Relaxed point defects in Mg6Ni16Si7 (Fm-3m)

Each is one defect in a periodic cell, named by the atoms that it adds and removes. Nearby atoms may have rearranged, and its site needn't be the most stable one. Unless it was free, the lattice is the bulk crystal's, which may come from another functional.

One interstitial He atom (HeMg12Ni32Si14), relaxed in r2SCAN with the lattice free:
59
Lattice="-5.6107 0 5.6107 5.6107 0 5.6107 0 11.2296 0" pbc="T T T"
He 0 0 0
Mg 0 2.42 0
Si 0 5.615 0
Mg 0 8.81 0
Ni -1.332 4.301 1.332
Ni 1.332 4.301 1.332
Ni -1.332 6.928 1.332
Ni 1.332 6.928 1.332
Ni -1.888 1.89 1.888
Ni 1.888 1.89 1.888
Ni -1.888 9.339 1.888
Ni 1.888 9.339 1.888
Mg 0 0 2.413
Si -2.805 0 2.805
Si 2.805 0 2.805
Si 0 2.809 2.799
Si -2.805 5.615 2.805
Si 2.805 5.615 2.805
Si 0 8.42 2.799
Mg 0 5.615 3.314
Ni -3.723 1.89 3.723
Ni 3.723 1.89 3.723
Ni -1.892 3.723 3.719
Ni 1.892 3.723 3.719
Ni -1.892 7.507 3.719
Ni 1.892 7.507 3.719
Ni -3.723 9.339 3.723
Ni 3.723 9.339 3.723
Ni -1.322 1.341 4.289
Ni 1.322 1.341 4.289
Ni -4.279 4.301 4.279
Ni 4.279 4.301 4.279
Ni -4.279 6.928 4.279
Ni 4.279 6.928 4.279
Ni -1.322 9.888 4.289
Ni 1.322 9.888 4.289
Mg -3.198 0 5.611
Si 0 0 5.611
Mg 3.198 0 5.611
Si -2.812 2.809 5.611
Si 2.812 2.809 5.611
Mg 0 3.32 5.611
Mg -2.297 5.615 5.611
Mg 2.297 5.615 5.611
Mg 0 7.909 5.611
Si -2.812 8.42 5.611
Si 2.812 8.42 5.611
Ni -1.322 1.341 6.932
Ni 1.322 1.341 6.932
Ni -1.322 9.888 6.932
Ni 1.322 9.888 6.932
Ni -1.892 3.723 7.503
Ni 1.892 3.723 7.503
Ni -1.892 7.507 7.503
Ni 1.892 7.507 7.503
Mg 0 5.615 7.907
Si 0 2.809 8.423
Si 0 8.42 8.423
Mg 0 0 8.808
